Relaxed crystal structures

MnInAlS4 (I-4), relaxed in r2SCAN:
{"group": "I-4", "cell": {"a": 5.44, "c": 10.982}, "sites": [["Mn", "2a", 0, 0, 0], ["In", "2c", 0, 0.5, 0.25], ["Al", "2b", 0, 0, 0.5], ["S", "8g", 0.2232, 0.2515, 0.6217]]}

Mn4SeS3 (P-43m), relaxed in r2SCAN:
{"group": "P-43m", "cell": {"a": 5.613}, "sites": [["Mn", "4e", 0.2586, 0.2586, 0.2586], ["Se", "1a", 0, 0, 0], ["S", "3c", 0, 0.5, 0.5]]}

NaCuMnS2 (P2/m), relaxed in r2SCAN:
{"group": "P2/m", "cell": {"a": 5.536, "b": 5.431, "c": 6.482, "beta": 104.48}, "sites": [["Na", "1a", 0, 0, 0], ["Na", "1e", 0.5, 0.5, 0], ["Cu", "2k", 0, 0.2463, 0.5], ["Mn", "2l", 0.5, 0.2502, 0.5], ["S", "2m", 0.3187, 0, 0.722], ["S", "2n", 0.1844, 0.5, 0.28]]}

BaCu2Mn2S4 (P2/m), relaxed in r2SCAN:
{"group": "P2/m", "cell": {"a": 5.424, "b": 5.52, "c": 7.081, "beta": 111.05}, "sites": [["Ba", "1a", 0, 0, 0], ["Cu", "2k", 0, 0.2585, 0.5], ["Mn", "2l", 0.5, 0.2521, 0.5], ["S", "2m", 0.3475, 0, 0.7068], ["S", "2n", 0.153, 0.5, 0.2883]]}

SrCu2Mn2S4 (P2/m), relaxed in r2SCAN:
{"group": "P2/m", "cell": {"a": 5.386, "b": 5.453, "c": 6.794, "beta": 109.91}, "sites": [["Sr", "1a", 0, 0, 0], ["Cu", "2k", 0, 0.2581, 0.5], ["Mn", "2l", 0.5, 0.2518, 0.5], ["S", "2m", 0.3441, 0, 0.717], ["S", "2n", 0.1575, 0.5, 0.2777]]}

CsMn4AsS3 (Amm2), relaxed in r2SCAN:
{"group": "Amm2", "cell": {"a": 5.754, "b": 5.771, "c": 15.233}, "sites": [["Cs", "2a", 0, 0, 0], ["Mn", "8f", 0.2483, 0.2474, 0.2483], ["As", "2a", 0, 0, 0.345], ["S", "2a", 0, 0, 0.6626], ["S", "2b", 0.5, 0, 0.1619], ["S", "2b", 0.5, 0, 0.8308]]}

KMn4AsS3 (Amm2), relaxed in r2SCANh:
{"group": "Amm2", "cell": {"a": 5.825, "b": 5.817, "c": 13.981}, "sites": [["K", "2a", 0, 0, 0], ["Mn", "8f", 0.2485, 0.2464, 0.2515], ["As", "2a", 0, 0, 0.3579], ["S", "2a", 0, 0, 0.6577], ["S", "2b", 0.5, 0, 0.1556], ["S", "2b", 0.5, 0, 0.8413]]}
